Relaxed structures: Al0.75Ga0.25As/In0.25Ga0.75As on AlAs(001)

Each layer is strained to the substrate's lattice, and an alloy is one quasirandom cell.

Bulk In0.25Ga0.75As, strained in its (001) plane (16 As, 12 Ga and 4 In atoms), relaxed in r2SCAN+rVV10:
32
Lattice="8.0115 0 0 0 8.0115 0 0 0 11.7015" pbc="T T T"
Ga 4.056 4.022 0.703
Ga 7.954 4.028 0.695
Ga 4.07 7.992 0.71
In 7.957 7.989 0.707
As 1.996 4.008 2.009
As 2.102 8.01 2.101
As 6.006 4.023 2.221
As 5.921 8.002 2.312
In 2.015 2.028 3.676
Ga 5.991 2.023 3.695
In 2.015 5.985 3.678
Ga 5.992 5.994 3.692
As 4.09 2.015 5.226
As 7.922 2.005 5.204
As 4.105 5.996 5.206
As 7.91 6.007 5.184
Ga 4.051 4.018 6.609
Ga 7.958 4.019 6.608
Ga 4.053 7.998 6.611
Ga 7.961 7.998 6.609
As 2.012 4.09 7.939
As 2.003 7.924 7.962
As 6.007 0.002 8.093
As 5.991 4.004 8.072
In 2.026 2.015 9.486
Ga 5.991 2.018 9.491
Ga 2.025 5.991 9.469
Ga 5.996 5.995 9.483
As 7.908 2.093 10.946
As 8.005 5.92 10.854
As 4.026 6.008 10.941
As 4.115 1.999 11.032

A superlattice of the two layers (19 Al, 48 As, 22 Ga and 7 In atoms), relaxed in r2SCAN:
96
Lattice="8.0115 0 0 0 8.0115 0 0 0 34.5312" pbc="T T T"
Al 4.038 0.005 0.731
Al 7.974 0.005 0.714
Al 7.978 4.002 0.722
Ga 4.045 4.003 0.767
As 1.998 0.004 2.099
As 1.993 4.003 2.117
As 6.01 0.002 2.173
As 6.025 4.004 2.194
Al 2 1.999 3.533
Al 2 6.013 3.528
Al 6.012 1.999 3.583
Al 6.012 6.013 3.579
As 0.013 2.002 4.966
As 3.994 2.002 4.961
As 0.012 6.01 4.965
As 3.994 6.01 4.959
Al 0.008 0.001 6.371
Ga 4.001 0.001 6.379
Al 0.007 4.004 6.372
Ga 4.001 4.005 6.379
As 1.999 4.006 7.793
As 6.013 4.008 7.784
As 1.999 8.011 7.789
As 6.015 8.008 7.78
Al 2.002 2.001 9.19
Ga 6.01 2 9.197
Al 2.002 6.011 9.195
Al 6.01 6.01 9.199
As 0.008 2 10.615
As 4 1.987 10.597
As 0.004 6.011 10.612
As 4.002 6.024 10.595
Al 0.008 4.006 12.02
Ga 4.002 4.005 11.977
Al 0.008 8.01 12.033
Al 4.002 8.01 12.03
As 2.028 4.006 13.423
As 5.989 4.006 13.39
As 6.008 8.01 13.431
As 2.008 8.011 13.464
Al 5.989 2.021 14.811
Al 5.99 5.989 14.814
Al 2.03 2.021 14.859
Al 2.03 5.989 14.863
As 7.992 2.099 16.182
As 7.99 5.912 16.189
As 4.036 2.002 16.282
As 4.038 6.008 16.288
Ga 4.056 0.003 17.713
In 7.967 0.003 17.696
Ga 4.045 4.002 17.711
Ga 7.967 4.002 17.697
As 1.994 4.003 19.024
As 2.097 0 19.108
As 6.008 3.996 19.207
As 5.924 0.01 19.291
In 2.012 2.025 20.681
Ga 5.991 2.02 20.698
In 2.012 5.985 20.678
Ga 5.993 5.993 20.654
As 4.09 2.013 22.221
As 7.92 2.003 22.2
As 4.113 5.996 22.184
As 7.899 6.007 22.165
Ga 4.053 4.021 23.594
Ga 7.955 4.021 23.594
Ga 4.055 7.994 23.595
Ga 7.958 7.995 23.594
As 2.011 4.091 24.919
As 2.002 7.923 24.939
As 6.006 0.001 25.074
As 5.991 4.006 25.055
Ga 2.023 5.993 26.443
In 2.024 2.013 26.465
Ga 5.991 2.017 26.468
Ga 5.995 5.997 26.461
As 8.004 5.927 27.826
As 7.906 2.091 27.924
As 4.023 6.011 27.91
As 4.115 1.997 28.006
Ga 4.055 4.027 29.367
Ga 7.95 4.034 29.361
Ga 4.068 7.988 29.382
In 7.953 7.987 29.389
As 1.994 4.012 30.665
As 2.104 8.01 30.771
As 6.002 4.034 30.884
As 5.913 7.994 30.988
In 2.016 2.037 32.329
Ga 5.984 2.032 32.34
In 2.017 5.979 32.339
Ga 5.984 5.988 32.381
As 7.915 2.008 33.839
As 4.093 2.024 33.877
As 4.086 5.99 33.896
As 7.923 6.005 33.857
